Relaxed structures: Ibam Ba2ZnSb2(010) on Pbam Pb3O4(100)

2 cells of Ba2ZnSb2(010) on 3 of Pb3O4(100), with [10-1] along [010]; the film is strained by +3.5% and −1.9% in the plane and −0.1% along its normal. The learned potential PET-MAD placed the film on the substrate, for up to three pairs of terminations. DFT then relaxed up to 6 Å on each side of the interface, with the rest of the substrate held and the rest of the film rigid, and the same atoms of each slab alone.

The interface (32 Ba, 84 O, 63 Pb, 32 Sb and 16 Zn atoms), relaxed in r2SCAN+rVV10:
227
Lattice="0 9.8833 0 -10.317 0 0 0 0 64" pbc="T T F"
O -8.593 1.006 6.987
O -5.154 1.006 6.987
O -1.715 1.006 6.987
O -10.315 8.006 7.019
O -6.876 8.006 7.019
O -3.437 8.006 7.019
Pb -10.314 0.054 7.904
Pb -6.875 0.054 7.904
Pb -3.436 0.054 7.904
Pb -8.596 3.101 8.037
Pb -5.157 3.101 8.037
Pb -1.718 3.101 8.037
Pb -8.596 6.942 7.999
Pb -5.157 6.942 7.999
Pb -1.718 6.942 7.999
O -10.315 1.98 9.038
O -6.876 1.98 9.038
O -3.437 1.98 9.038
O -8.597 8.987 9.081
O -5.158 8.987 9.081
O -1.719 8.987 9.081
O -8.598 4.048 10.28
O -5.159 4.048 10.28
O -1.72 4.048 10.28
O -6.881 6.847 10.368
O -3.442 6.847 10.368
O -0.003 6.847 10.368
Pb -8.594 1.833 11.364
Pb -5.155 1.833 11.364
Pb -1.716 1.833 11.364
Pb -6.878 4.949 11.395
Pb -3.439 4.949 11.395
Pb 0 4.949 11.395
Pb -8.601 8.053 11.398
Pb -5.162 8.053 11.398
Pb -1.723 8.053 11.398
O -6.878 3.029 12.398
O -3.439 3.029 12.398
O 0 3.029 12.398
O -8.598 5.833 12.495
O -5.159 5.833 12.495
O -1.72 5.833 12.495
O -8.598 0.891 13.683
O -5.159 0.891 13.683
O -1.72 0.891 13.683
O -6.878 7.971 13.78
O -3.439 7.971 13.78
O 0 7.971 13.78
Pb -8.598 3.094 14.738
Pb -5.159 3.094 14.738
Pb -1.72 3.094 14.738
Pb -6.878 0 14.791
Pb -3.439 0 14.791
Pb 0 0 14.791
Pb -8.598 6.789 14.844
Pb -5.159 6.789 14.844
Pb -1.72 6.789 14.844
O -6.878 1.912 15.802
O -3.439 1.912 15.802
O 0 1.912 15.802
O -8.598 8.992 15.899
O -5.159 8.992 15.899
O -1.72 8.992 15.899
O -8.598 4.051 17.087
O -5.159 4.051 17.087
O -1.72 4.051 17.087
O -6.878 6.854 17.184
O -3.439 6.854 17.184
O 0 6.854 17.184
Pb -8.598 1.848 18.142
Pb -5.159 1.848 18.142
Pb -1.72 1.848 18.142
Pb -6.878 4.942 18.195
Pb -3.439 4.942 18.195
Pb 0 4.942 18.195
Pb -8.598 8.036 18.248
Pb -5.159 8.036 18.248
Pb -1.72 8.036 18.248
O -6.878 3.029 19.206
O -3.439 3.029 19.206
O 0 3.029 19.206
O -8.598 5.833 19.303
O -5.159 5.833 19.303
O -1.72 5.833 19.303
O -8.598 0.891 20.491
O -5.159 0.891 20.491
O -1.72 0.891 20.491
O -6.878 7.971 20.588
O -3.439 7.971 20.588
O 0 7.971 20.588
Pb -8.598 3.094 21.546
Pb -5.159 3.094 21.546
Pb -1.72 3.094 21.546
Pb -6.878 0 21.599
Pb -3.439 0 21.599
Pb 0 0 21.599
Pb -8.598 6.789 21.652
Pb -5.159 6.789 21.652
Pb -1.72 6.789 21.652
O -6.878 1.912 22.61
O -3.439 1.912 22.61
O 0 1.912 22.61
O -8.598 8.992 22.707
O -5.159 8.992 22.707
O -1.72 8.992 22.707
O -8.598 4.051 23.895
O -5.159 4.051 23.895
O -1.72 4.051 23.895
O -6.878 6.854 23.992
O -3.439 6.854 23.992
O 0 6.854 23.992
Pb -8.607 1.81 24.885
Pb -5.148 1.824 25.026
Pb -1.736 1.868 24.995
Pb -6.871 4.939 24.976
Pb -3.441 4.947 24.99
Pb -0.006 4.948 24.975
Pb -1.72 8.069 25.023
Pb -8.593 8.034 25.07
Pb -5.163 8.025 25.078
O -0.006 3.03 25.939
O -6.884 3.03 26.031
O -3.432 3.059 26.005
O -8.599 5.832 26.092
O -5.163 5.826 26.093
O -1.712 5.836 26.093
O -3.401 8.002 27.211
O -8.712 0.9 27.343
O -0.007 7.965 27.329
O -5.085 1.011 27.384
O -1.688 1.027 27.413
O -6.878 7.814 27.605
Pb -8.631 3.041 28.018
Pb -3.421 0.03 28.35
Pb -5.175 3.091 28.3
Pb -1.726 6.836 28.285
Pb -8.636 6.744 28.354
Pb -5.103 6.783 28.416
Pb -10.311 0.003 28.53
Pb -1.685 3.034 28.575
Pb -6.865 0.005 29.059
O -10.212 1.996 29.505
O -6.974 2.56 29.54
O -1.768 8.955 29.469
O -3.445 1.94 29.555
O -4.698 8.758 29.623
O -8.984 8.689 29.707
Ba -8.615 2.889 31.542
Ba -3.37 8.188 31.69
Ba -3.962 2.626 31.943
Ba -9.073 7.691 31.979
Sb -1.389 5.132 32.284
Sb -6.003 5.62 32.337
Sb -6.549 0.247 32.573
Sb -0.841 0.613 32.632
Zn -3.673 5.449 33.821
Zn -1.054 2.96 33.878
Zn -6.178 7.834 33.882
Zn -8.835 0.503 34.052
Sb -9.093 2.789 35.513
Sb -3.399 3.186 35.496
Sb -3.887 7.677 35.465
Sb -8.525 8.081 35.559
Ba -6.449 5.147 35.837
Ba -0.877 5.679 35.825
Ba -5.99 0.696 35.924
Ba -1.333 0.261 35.972
Ba -9.052 2.713 39.096
Ba -3.419 3.189 39.096
Ba -3.893 7.655 39.096
Ba -8.577 8.131 39.096
Sb -1.347 0.287 39.468
Sb -5.966 0.673 39.469
Sb -6.505 5.229 39.468
Sb -0.808 5.615 39.469
Zn -6.232 2.951 40.999
Zn -1.073 7.892 40.999
Zn -3.654 0.48 41.06
Zn -8.813 5.421 41.06
Sb -3.925 2.757 42.591
Sb -8.545 3.145 42.592
Sb -9.084 7.699 42.591
Sb -3.387 8.087 42.592
Ba -6.472 0.242 42.963
Ba -0.838 0.719 42.963
Ba -1.314 5.184 42.963
Ba -5.996 5.66 42.963
Ba -3.893 2.713 46.175
Ba -8.577 3.189 46.175
Ba -9.052 7.655 46.175
Ba -3.419 8.131 46.175
Sb -6.505 0.287 46.546
Sb -0.808 0.673 46.547
Sb -1.347 5.229 46.546
Sb -5.966 5.615 46.547
Zn -8.813 0.48 48.139
Zn -1.073 2.951 48.078
Zn -3.654 5.421 48.139
Zn -6.232 7.892 48.078
Sb -9.084 2.757 49.67
Sb -3.387 3.145 49.67
Sb -3.925 7.699 49.67
Sb -8.545 8.087 49.67
Ba -1.314 0.242 50.041
Ba -5.996 0.719 50.041
Ba -6.472 5.184 50.041
Ba -0.838 5.66 50.041
Ba -9.055 2.712 53.206
Ba -3.413 3.205 53.206
Ba -3.897 7.654 53.206
Ba -8.571 8.147 53.206
Sb -1.337 0.297 53.618
Sb -5.968 0.679 53.62
Sb -6.495 5.239 53.618
Sb -0.81 5.621 53.62
Zn -6.231 2.96 55.095
Zn -1.073 7.902 55.095
Zn -3.649 0.492 55.16
Zn -8.807 5.433 55.16
Sb -3.913 2.775 56.689
Sb -8.55 3.15 56.687
Sb -9.072 7.716 56.689
Sb -3.391 8.091 56.687
Ba -6.417 0.293 57.037
Ba -0.883 0.682 57.038
Ba -1.258 5.235 57.037
Ba -6.042 5.624 57.038

The strained slab of Ibam Ba2ZnSb2(010) alone (32 Ba, 32 Sb and 16 Zn atoms), relaxed in r2SCAN+rVV10:
80
Lattice="0 9.8833 0 -10.317 0 0 0 0 38.4" pbc="T T F"
Ba -3.856 2.741 6.731
Ba -8.65 3.127 6.732
Ba -9.014 7.682 6.731
Ba -3.491 8.069 6.732
Sb -6.495 0.294 7.06
Sb -0.853 0.633 7.059
Sb -1.337 5.235 7.06
Sb -6.012 5.575 7.059
Zn -8.834 0.463 8.649
Zn -1.095 2.934 8.579
Zn -6.253 7.876 8.58
Zn -3.675 5.405 8.65
Sb -9.094 2.745 10.159
Sb -3.414 3.121 10.159
Sb -3.935 7.687 10.159
Sb -8.573 8.062 10.158
Ba -1.324 0.22 10.534
Ba -6.027 0.704 10.535
Ba -6.483 5.163 10.534
Ba -0.868 5.645 10.535
Ba -9.072 2.686 13.73
Ba -3.438 3.163 13.73
Ba -3.913 7.628 13.73
Ba -8.597 8.104 13.73
Sb -1.366 0.261 14.101
Sb -5.986 0.647 14.103
Sb -6.525 5.202 14.101
Sb -0.827 5.588 14.103
Zn -6.252 2.924 15.633
Zn -1.093 7.866 15.633
Zn -3.674 0.453 15.694
Zn -8.832 5.395 15.694
Sb -3.945 2.73 17.225
Sb -8.565 3.119 17.226
Sb -9.104 7.672 17.225
Sb -3.406 8.06 17.226
Ba -6.492 0.215 17.597
Ba -0.857 0.692 17.597
Ba -1.334 5.157 17.597
Ba -6.016 5.634 17.597
Ba -3.913 2.686 20.809
Ba -8.597 3.163 20.809
Ba -9.072 7.628 20.809
Ba -3.438 8.104 20.809
Sb -6.525 0.261 21.18
Sb -0.827 0.647 21.181
Sb -1.366 5.202 21.18
Sb -5.986 5.588 21.181
Zn -1.093 2.924 22.712
Zn -6.252 7.866 22.712
Zn -8.832 0.453 22.773
Zn -3.674 5.395 22.773
Sb -9.104 2.73 24.304
Sb -3.406 3.119 24.304
Sb -3.945 7.672 24.304
Sb -8.565 8.06 24.304
Ba -1.334 0.215 24.675
Ba -6.016 0.692 24.675
Ba -6.492 5.157 24.675
Ba -0.857 5.634 24.675
Ba -9.075 2.686 27.84
Ba -3.432 3.178 27.84
Ba -3.917 7.627 27.84
Ba -8.591 8.12 27.84
Sb -1.356 0.271 28.252
Sb -5.988 0.653 28.254
Sb -6.515 5.212 28.252
Sb -0.83 5.594 28.254
Zn -6.251 2.934 29.729
Zn -1.093 7.875 29.729
Zn -3.668 0.465 29.794
Zn -8.827 5.407 29.794
Sb -3.933 2.748 31.323
Sb -8.569 3.123 31.321
Sb -9.091 7.69 31.323
Sb -3.411 8.065 31.321
Ba -6.437 0.267 31.671
Ba -0.903 0.656 31.672
Ba -1.278 5.208 31.671
Ba -6.061 5.597 31.672
